Relaxed structures from a DFT study of Cl substituting for Ni at the Σ5 (210)[001] symmetric tilt grain boundary in fluorite NiSi2

They can include metastable forms and reference structures, such as a clean host or a free molecule. Learned potentials proposed many of the starting structures, and made any amorphous part.

A slab (1 Cl, 83 Ni and 168 Si atoms), relaxed in r2SCAN with the first 42 atoms held:
252
Lattice="10.7722 0 0 5.3861 12.0437 0 0 0 38.74" pbc="T T F"
Si 4.012 5.509 17.195
Si 6.872 5.541 17.186
Si 9.374 5.605 17.165
Si 12.158 5.59 17.237
Si 12.091 11.531 17.195
Si 6.681 11.626 17.165
Si 9.465 11.612 17.237
Si 14.951 11.562 17.186
Ni 5.518 3.776 17.561
Ni 10.69 3.77 17.592
Ni 7.997 9.792 17.592
Ni 13.597 9.798 17.561
Si 9.658 1.778 18.172
Si 6.965 7.8 18.172
Si 6.601 1.78 18.279
Si 3.908 7.803 18.279
Si 2.777 2.06 18.673
Si 10.856 8.082 18.673
Si 12.164 4.05 19.293
Si 4.039 4.059 19.288
Ni 2.717 5.968 19.281
Si 9.471 10.072 19.293
Si 12.118 10.081 19.288
Ni 10.796 11.989 19.281
Si 9.286 4.133 19.361
Si 6.593 10.155 19.361
Si 6.804 3.947 19.474
Si 14.883 9.969 19.474
Ni 10.624 0.05 19.753
Ni 7.931 6.073 19.753
Si 1.223 1.742 20.458
Si 4.324 1.721 20.476
Ni 6.716 1.801 20.549
Si 9.167 1.834 20.487
Si 12.403 7.743 20.476
Ni 4.023 7.823 20.549
Si 9.302 7.764 20.458
Si 6.474 7.856 20.487
Ni 10.736 3.636 21.116
Ni 8.043 9.658 21.116
Ni 5.267 3.76 21.173
Ni 13.346 9.782 21.173
Cl 8.971 7.585 4.974
Si 5.48 9.668 5.975
Si 9.504 1.608 6.442
Si 1.073 2.045 6.778
Si 9.043 8.276 6.907
Ni 5.439 11.875 7.061
Si 10.045 3.769 7.463
Si 7.207 10.013 7.531
Si 14.569 10.138 7.535
Si 6.545 4.199 7.566
Si 4.05 4.161 7.694
Ni 12.345 4.16 7.73
Si 12.087 10.175 7.652
Ni 9.651 10.241 7.775
Ni 8.088 2.416 8.095
Ni 5.406 8.363 8.122
Ni 2.85 2.201 8.225
Ni 10.947 8.243 8.26
Si 12.298 6.437 8.535
Si 6.77 6.503 8.542
Si 4.172 0.41 8.631
Si 6.709 0.557 8.595
Si 4.049 6.551 8.63
Si 9.34 6.583 8.631
Si 9.44 0.547 8.746
Si 1.402 0.488 8.775
Ni 10.709 4.838 9.399
Ni 8.074 10.795 9.526
Ni 13.482 10.853 9.474
Ni 5.354 4.778 9.55
Si 1.38 3.024 9.834
Si 6.753 2.997 9.89
Si 9.421 2.987 9.9
Si 4.088 9.002 9.892
Si 6.707 8.987 9.898
Si 9.504 9.007 9.909
Si 4.073 2.938 9.973
Si 12.181 9.005 9.976
Ni 5.454 1.157 10.538
Ni 8.065 7.203 10.513
Ni 13.516 7.201 10.531
Ni 10.791 1.212 10.552
Si 9.425 5.429 11.137
Si 12.126 5.444 11.09
Si 4.036 5.429 11.199
Si 6.742 5.431 11.163
Si 9.471 11.448 11.169
Si 12.139 11.437 11.185
Si 6.737 11.45 11.182
Si 14.837 11.455 11.178
Ni 8.1 3.608 11.74
Ni 2.677 3.62 11.766
Ni 5.388 9.643 11.765
Ni 10.806 9.634 11.803
Si 1.35 1.825 12.33
Si 4.064 1.807 12.296
Si 6.759 1.804 12.31
Si 9.442 1.815 12.326
Si 4.057 7.83 12.31
Si 6.742 7.834 12.295
Si 9.431 7.838 12.294
Si 12.159 7.817 12.309
Ni 10.798 6.053 12.935
Ni 2.722 0.044 12.967
Ni 8.097 0.021 12.975
Ni 5.398 6.056 12.981
Si 6.742 4.251 13.512
Si 9.455 4.259 13.508
Si 6.76 10.286 13.52
Si 14.819 10.263 13.539
Si 4.038 4.249 13.566
Si 12.126 4.252 13.565
Si 9.446 10.278 13.576
Si 12.135 10.262 13.593
Ni 5.403 2.432 14.073
Ni 10.769 2.443 14.105
Ni 13.49 8.437 14.091
Ni 8.081 8.464 14.074
Si 6.751 0.65 14.749
Si 9.429 0.656 14.747
Si 6.733 6.683 14.743
Si 9.459 6.706 14.733
Si 1.378 0.689 14.753
Si 4.04 0.677 14.783
Si 4.068 6.664 14.762
Si 12.114 6.688 14.768
Ni 8.1 4.902 15.268
Ni 5.41 10.922 15.283
Ni 2.7 4.895 15.369
Ni 10.782 10.923 15.377
Si 4.078 3.054 15.941
Si 6.769 3.06 15.853
Si 9.419 3.098 15.859
Si 4.082 9.074 15.863
Si 6.735 9.111 15.852
Si 9.41 9.109 15.945
Si 12.157 9.076 15.946
Si 12.103 3.086 15.953
Ni 10.763 7.327 16.548
Ni 2.687 1.306 16.558
Ni 8.093 1.273 16.561
Ni 5.406 7.294 16.57
Si 12.157 5.449 21.507
Si 4.002 5.647 21.487
Si 9.464 11.47 21.507
Si 12.081 11.669 21.487
Si 9.384 5.472 21.585
Si 6.691 11.493 21.585
Si 6.712 5.464 21.666
Si 14.791 11.485 21.666
Ni 2.716 1.215 22.196
Ni 10.795 7.237 22.196
Ni 8.157 1.228 22.424
Ni 5.464 7.25 22.425
Si 1.356 3.011 22.842
Si 6.722 3.004 22.782
Si 9.435 9.033 22.842
Si 14.801 9.026 22.782
Si 4.016 3.032 22.876
Si 9.463 3.026 22.933
Si 6.77 9.048 22.933
Si 12.095 9.054 22.877
Ni 8.105 4.831 23.442
Ni 2.672 4.867 23.363
Ni 5.411 10.853 23.441
Ni 10.752 10.889 23.364
Si 1.389 0.595 24.016
Si 4.038 0.619 24.006
Si 9.468 6.617 24.015
Si 12.117 6.641 24.006
Si 6.737 0.591 24.078
Si 9.473 0.591 24.109
Si 4.043 6.612 24.078
Si 6.78 6.612 24.109
Ni 5.387 2.394 24.643
Ni 13.466 8.416 24.643
Ni 10.851 2.388 24.69
Ni 8.157 8.41 24.69
Si 4.048 4.213 25.195
Si 6.74 4.181 25.232
Si 9.461 4.191 25.241
Si 12.161 4.218 25.22
Si 6.768 10.213 25.241
Si 9.467 10.24 25.22
Si 12.128 10.234 25.195
Si 14.819 10.202 25.232
Ni 10.803 6.004 25.789
Ni 8.11 12.025 25.789
Ni 5.393 5.978 25.869
Ni 13.472 12 25.869
Si 4.072 1.769 26.445
Si 12.151 7.79 26.445
Si 1.395 1.757 26.468
Si 6.737 1.776 26.457
Si 9.444 1.756 26.451
Si 4.044 7.798 26.458
Si 6.751 7.777 26.451
Si 9.474 7.778 26.467
Ni 2.746 3.576 27.003
Ni 8.096 3.55 27.008
Ni 5.403 9.572 27.009
Ni 10.825 9.598 27.003
Si 9.424 5.381 27.586
Si 12.162 5.386 27.581
Si 6.731 11.402 27.587
Si 9.47 11.407 27.581
Si 6.748 5.339 27.677
Si 4.069 5.362 27.678
Si 12.148 11.384 27.678
Si 14.828 11.361 27.677
Ni 10.784 1.12 28.191
Ni 5.409 1.158 28.22
Ni 8.091 7.141 28.19
Ni 13.488 7.18 28.22
Si 1.337 2.936 28.802
Si 9.416 8.957 28.802
Si 4.051 2.943 28.889
Si 9.451 2.912 28.852
Si 6.758 8.934 28.852
Si 12.13 8.965 28.889
Si 6.77 2.966 28.96
Si 4.077 8.988 28.96
Ni 10.787 4.751 29.22
Ni 8.094 10.773 29.221
Ni 5.402 4.742 29.411
Ni 13.481 10.763 29.411
Si 3.985 0.49 29.995
Si 6.825 0.529 30.021
Si 12.064 6.511 29.995
Si 4.132 6.55 30.021
Si 9.498 0.49 30.104
Si 6.805 6.512 30.104
Si 1.238 0.382 30.211
Si 9.317 6.404 30.211
Ni 2.581 2.253 30.549
Ni 10.66 8.274 30.549
Ni 8.193 2.323 30.626
Ni 5.5 8.344 30.626
Si 9.596 4.099 31.179
Si 12.042 4.114 31.16
Si 6.903 10.121 31.179
Si 9.35 10.136 31.16
Si 4.048 4.039 31.253
Si 12.126 10.061 31.253
Ni 2.7 5.902 31.626
Ni 10.779 11.924 31.625
Si 6.528 1.872 32.074
Si 3.835 7.893 32.074
Si 4.155 1.773 32.237
Si 12.235 7.796 32.236

A slab (84 Ni and 168 Si atoms), relaxed in r2SCAN with the first 42 atoms held:
252
Lattice="10.7722 0 0 5.3861 12.0437 0 0 0 38.74" pbc="T T F"
Si 4.012 5.509 17.195
Si 6.872 5.541 17.186
Si 9.374 5.605 17.165
Si 12.158 5.59 17.237
Si 12.091 11.531 17.195
Si 6.681 11.626 17.165
Si 9.465 11.612 17.237
Si 14.951 11.562 17.186
Ni 5.518 3.776 17.561
Ni 10.69 3.77 17.592
Ni 7.997 9.792 17.592
Ni 13.597 9.798 17.561
Si 9.658 1.778 18.172
Si 6.965 7.8 18.172
Si 6.601 1.78 18.279
Si 3.908 7.803 18.279
Si 2.777 2.06 18.673
Si 10.856 8.082 18.673
Si 12.164 4.05 19.293
Si 4.039 4.059 19.288
Ni 2.717 5.968 19.281
Si 9.471 10.072 19.293
Si 12.118 10.081 19.288
Ni 10.796 11.989 19.281
Si 9.286 4.133 19.361
Si 6.593 10.155 19.361
Si 6.804 3.947 19.474
Si 14.883 9.969 19.474
Ni 10.624 0.05 19.753
Ni 7.931 6.073 19.753
Si 1.223 1.742 20.458
Si 4.324 1.721 20.476
Ni 6.716 1.801 20.549
Si 9.167 1.834 20.487
Si 12.403 7.743 20.476
Ni 4.023 7.823 20.549
Si 9.302 7.764 20.458
Si 6.474 7.856 20.487
Ni 10.736 3.636 21.116
Ni 8.043 9.658 21.116
Ni 5.267 3.76 21.173
Ni 13.346 9.782 21.173
Si 5.44 9.742 5.968
Si 9.462 1.729 6.483
Si 1.062 2.065 6.777
Si 9.105 7.941 6.803
Ni 5.391 11.982 7.048
Ni 8.199 5.857 7.166
Si 9.774 4.091 7.458
Si 6.582 4.204 7.545
Si 7.122 10.146 7.523
Si 14.538 10.206 7.533
Ni 12.252 4.134 7.721
Si 4.039 4.18 7.657
Ni 9.453 10.044 7.669
Si 12.054 10.192 7.653
Ni 8.017 2.369 8.133
Ni 5.352 8.459 8.125
Ni 2.856 2.215 8.207
Ni 10.941 8.238 8.252
Si 4.14 0.361 8.549
Si 6.673 0.522 8.591
Si 12.238 6.386 8.557
Si 4.044 6.583 8.593
Si 9.401 0.562 8.749
Si 6.705 6.614 8.654
Si 1.408 0.49 8.754
Si 9.511 6.538 8.825
Ni 5.366 4.84 9.506
Ni 10.769 4.758 9.516
Ni 8.081 10.799 9.523
Ni 13.463 10.854 9.492
Si 1.414 2.987 9.854
Si 6.723 3.019 9.888
Si 9.407 2.967 9.88
Si 4.059 9.015 9.905
Si 6.721 8.984 9.89
Si 9.48 9.003 9.871
Si 4.08 2.975 9.951
Si 12.171 9.007 9.976
Ni 5.428 1.166 10.509
Ni 10.791 1.19 10.539
Ni 13.508 7.189 10.515
Ni 8.084 7.212 10.565
Si 4.04 5.428 11.187
Si 6.75 5.438 11.157
Si 9.425 5.417 11.172
Si 12.164 5.421 11.151
Si 6.738 11.444 11.178
Si 12.12 11.449 11.184
Si 14.839 11.448 11.174
Si 9.466 11.453 11.159
Ni 8.083 3.603 11.733
Ni 2.721 3.609 11.788
Ni 5.393 9.631 11.758
Ni 10.797 9.643 11.797
Si 1.355 1.826 12.314
Si 4.077 1.798 12.295
Si 6.747 1.798 12.296
Si 9.442 1.816 12.309
Si 4.055 7.822 12.3
Si 6.745 7.839 12.323
Si 12.152 7.821 12.3
Si 9.437 7.85 12.325
Ni 2.72 0.041 12.962
Ni 8.095 0.023 12.966
Ni 5.398 6.048 12.972
Ni 10.801 6.058 12.953
Si 6.74 4.245 13.513
Si 9.45 4.256 13.508
Si 6.761 10.282 13.521
Si 14.817 10.264 13.53
Si 4.055 4.24 13.581
Si 12.137 4.25 13.565
Si 9.445 10.277 13.575
Si 12.133 10.264 13.589
Ni 5.414 2.416 14.08
Ni 10.772 2.446 14.094
Ni 13.49 8.436 14.081
Ni 8.083 8.471 14.101
Si 1.377 0.69 14.748
Si 9.427 0.66 14.74
Si 6.735 6.684 14.74
Si 9.459 6.709 14.743
Si 6.759 0.642 14.751
Si 4.038 0.672 14.781
Si 4.066 6.663 14.755
Si 12.117 6.689 14.777
Ni 8.099 4.901 15.268
Ni 5.405 10.925 15.277
Ni 2.702 4.894 15.372
Ni 10.782 10.921 15.377
Si 4.082 3.05 15.94
Si 6.773 3.056 15.855
Si 9.422 3.096 15.855
Si 4.08 9.075 15.858
Si 6.729 9.117 15.859
Si 12.159 9.074 15.942
Si 12.101 3.084 15.951
Si 9.412 9.11 15.956
Ni 2.686 1.305 16.556
Ni 8.097 1.272 16.563
Ni 5.404 7.293 16.565
Ni 10.766 7.327 16.554
Si 12.157 5.449 21.506
Si 4.002 5.648 21.486
Si 9.465 11.47 21.507
Si 12.081 11.669 21.487
Si 9.383 5.472 21.585
Si 6.691 11.493 21.585
Si 6.712 5.464 21.666
Si 14.791 11.485 21.665
Ni 2.716 1.215 22.196
Ni 10.795 7.237 22.196
Ni 8.157 1.228 22.425
Ni 5.464 7.25 22.425
Si 1.356 3.01 22.842
Si 6.722 3.005 22.782
Si 9.435 9.033 22.842
Si 14.801 9.026 22.782
Si 4.016 3.032 22.876
Si 9.463 3.026 22.933
Si 6.771 9.048 22.933
Si 12.095 9.054 22.877
Ni 8.105 4.831 23.442
Ni 2.672 4.867 23.363
Ni 5.412 10.853 23.441
Ni 10.752 10.888 23.364
Si 1.389 0.595 24.016
Si 4.038 0.619 24.006
Si 9.468 6.617 24.015
Si 12.117 6.641 24.006
Si 6.736 0.59 24.078
Si 9.473 0.591 24.109
Si 4.043 6.612 24.078
Si 6.78 6.612 24.109
Ni 5.387 2.394 24.643
Ni 13.466 8.416 24.643
Ni 10.851 2.388 24.69
Ni 8.158 8.409 24.69
Si 4.048 4.213 25.194
Si 6.739 4.18 25.231
Si 9.461 4.191 25.241
Si 12.161 4.218 25.22
Si 6.768 10.212 25.241
Si 9.468 10.24 25.221
Si 12.128 10.234 25.195
Si 14.819 10.202 25.231
Ni 10.803 6.003 25.789
Ni 8.11 12.025 25.789
Ni 5.393 5.978 25.869
Ni 13.472 12 25.868
Si 4.072 1.768 26.445
Si 12.152 7.79 26.445
Si 1.395 1.756 26.467
Si 6.737 1.776 26.457
Si 9.444 1.755 26.451
Si 4.044 7.797 26.458
Si 6.751 7.777 26.451
Si 9.474 7.778 26.468
Ni 8.096 3.55 27.008
Ni 2.746 3.576 27.003
Ni 5.403 9.572 27.008
Ni 10.825 9.598 27.003
Si 9.424 5.38 27.586
Si 12.162 5.385 27.581
Si 6.731 11.402 27.587
Si 9.47 11.407 27.581
Si 6.748 5.338 27.677
Si 4.069 5.362 27.678
Si 12.148 11.384 27.678
Si 14.828 11.36 27.677
Ni 10.785 1.119 28.19
Ni 5.409 1.158 28.22
Ni 8.092 7.141 28.191
Ni 13.488 7.18 28.22
Si 1.337 2.935 28.801
Si 9.416 8.957 28.802
Si 4.051 2.943 28.888
Si 9.451 2.912 28.852
Si 6.758 8.934 28.852
Si 12.13 8.964 28.889
Si 6.771 2.966 28.96
Si 4.077 8.988 28.96
Ni 10.788 4.75 29.22
Ni 8.095 10.772 29.22
Ni 5.402 4.741 29.41
Ni 13.481 10.763 29.41
Si 3.985 0.489 29.995
Si 6.825 0.528 30.021
Si 4.132 6.55 30.021
Si 12.064 6.511 29.995
Si 9.498 0.489 30.104
Si 6.805 6.511 30.104
Si 1.239 0.381 30.211
Si 9.318 6.403 30.211
Ni 2.581 2.252 30.548
Ni 10.661 8.274 30.549
Ni 8.193 2.322 30.626
Ni 5.5 8.344 30.626
Si 9.597 4.099 31.178
Si 12.043 4.113 31.16
Si 6.904 10.12 31.179
Si 9.35 10.135 31.16
Si 4.048 4.038 31.253
Si 12.127 10.06 31.253
Ni 2.7 5.902 31.625
Ni 10.779 11.924 31.625
Si 6.528 1.871 32.074
Si 3.835 7.892 32.074
Si 4.156 1.773 32.236
Si 12.235 7.795 32.237
